Relaxed point defects in ZnIn4P4S (R3m)

Each is one defect in a periodic cell, named by the atoms that it adds and removes. Nearby atoms may have rearranged, and its site needn't be the most stable one. Unless it was free, the lattice is the bulk crystal's, which may come from another functional.

One interstitial Cu atom (CuIn28P28S7Zn7, charge -1), loosely relaxed in r2SCAN:
71
Lattice="-8.2565 -7.1504 0 2.0641 -10.7255 0 0 -2.3835 16.7346" pbc="T T T"
Zn -4.5 -14.2 0.093
Zn -2.268 -10.658 0.054
P -2.184 -3.603 2.176
P -6.265 -10.721 2.295
P 1.988 -10.722 2.289
P -0.08 -7.161 2.305
P -4.22 -7.143 2.31
P -4.277 -14.323 2.393
P -2.157 -10.686 2.361
In -0.083 -11.955 3.066
In -0.097 -4.765 3.093
In -6.31 -15.528 3.231
In -4.209 -11.927 3.18
In -6.269 -8.343 3.155
In -2.142 -8.312 3.185
In -4.215 -4.76 3.15
P -0.032 -11.934 5.674
P -6.215 -8.332 5.727
P -2.067 -8.314 5.742
P -4.145 -4.769 5.733
P -0.017 -4.756 5.695
P -6.231 -15.508 5.781
P -4.154 -11.913 5.753
In -4.135 -16.686 6.607
In -6.212 -13.118 6.604
In -2.075 -13.118 6.6
In -0.029 -9.574 6.596
In -4.124 -9.518 6.558
In -2.061 -5.939 6.611
In -0.023 -2.379 6.57
P -4.045 -9.499 9.11
P 0.037 -2.377 9.139
P -4.1 -16.676 9.172
P -6.139 -13.122 9.181
P -2.037 -13.118 9.174
P 0.032 -9.559 9.161
P -2.019 -5.941 9.179
In -6.102 -10.702 9.909
In -6.144 -17.888 10.041
In -2.022 -10.743 10.04
In 0.044 -7.177 10.021
In -4.089 -7.136 10.032
In -4.068 -14.32 10.123
In -2.016 -3.564 10.07
P -5.922 -10.665 12.455
P -6.109 -17.878 12.61
P -1.952 -10.725 12.596
P -4.054 -7.16 12.593
P 0.106 -7.175 12.586
P -1.934 -3.585 12.638
P -3.889 -14.407 12.689
In 0.323 -4.726 13.159
In -3.974 -12.001 13.426
In -6.051 -15.484 13.452
In 0.098 -11.935 13.452
In -6.105 -8.344 13.452
In -1.998 -8.339 13.465
In -1.754 -15.708 13.87
Cu -1.533 -4.788 14.974
S -7.739 -11.541 15.731
S -4.175 -11.855 15.94
S -6.456 -15.469 15.953
S -0.056 -11.958 15.972
S -2.208 -8.551 15.961
S -6.218 -8.19 15.965
S -2.714 -15.278 16.171
Zn -2.492 -6.155 16.58
Zn -6.127 -20.118 16.706
Zn -6.179 -13.089 16.71
Zn -4.257 -9.551 16.724
Zn -0.159 -9.631 16.72

One interstitial Cu atom (CuIn28P28S7Zn7, atomic moments summing to 0.6 μB), loosely relaxed in r2SCAN:
71
Lattice="-8.2565 -7.1504 0 2.0641 -10.7255 0 0 -2.3835 16.7346" pbc="T T T"
Zn -4.341 -14.249 0.049
Zn -6.156 -10.724 0
Zn -2.159 -10.693 0.034
Zn -4.201 -7.184 0.01
Zn -0.08 -7.202 0.005
P -6.231 -17.869 2.305
P -6.229 -10.726 2.312
P -2.115 -10.712 2.34
P -4.182 -7.151 2.323
P -0.041 -7.159 2.315
P -2.129 -3.592 2.251
P -4.2 -14.31 2.354
In -0.039 -11.937 3.113
In -0.049 -4.772 3.125
In -6.246 -15.511 3.204
In -4.169 -11.928 3.184
In -6.237 -8.348 3.169
In -2.104 -8.333 3.176
In -4.173 -4.771 3.174
P -0.014 -11.928 5.701
P -6.21 -8.345 5.74
P -2.066 -8.331 5.739
P -4.14 -4.771 5.747
P -0.015 -4.762 5.711
P -6.211 -15.499 5.761
P -4.133 -11.922 5.752
In -4.134 -16.694 6.597
In -6.205 -13.113 6.586
In -2.056 -13.119 6.605
In -0.01 -9.56 6.585
In -4.122 -9.534 6.566
In -2.062 -5.955 6.6
In -0.016 -2.39 6.587
P -4.073 -9.526 9.128
P -4.111 -16.686 9.167
P -6.168 -13.113 9.159
P -2.032 -13.12 9.188
P 0.023 -9.553 9.155
P -2.036 -5.963 9.177
P 0.017 -2.39 9.166
In -6.132 -10.717 9.947
In -6.162 -17.888 10.028
In -4.099 -14.311 10.033
In -2.029 -10.737 10.034
In -4.104 -7.161 10.01
In 0.034 -7.176 10.009
In -2.028 -3.597 10.064
P -6.024 -10.661 12.506
P -6.147 -17.88 12.602
P -4.074 -14.304 12.608
P -1.996 -10.694 12.601
P -4.099 -7.157 12.58
P 0.056 -7.17 12.582
P -1.986 -3.589 12.688
In 0.274 -4.78 13.296
In -6.137 -15.508 13.449
In -4.03 -11.922 13.438
In -2.046 -15.552 13.51
In 0.048 -11.906 13.46
In -6.15 -8.331 13.462
In -2.032 -8.306 13.473
Cu -1.783 -4.59 14.91
S 0.303 -4.522 15.854
S -6.329 -15.479 15.959
S -2.391 -15.415 16.036
S -4.143 -11.906 15.95
S -0.032 -11.937 15.976
S -2.166 -8.471 15.973
S -6.199 -8.253 15.969
Zn -6.124 -20.152 16.727
Zn -2.42 -6.13 16.69
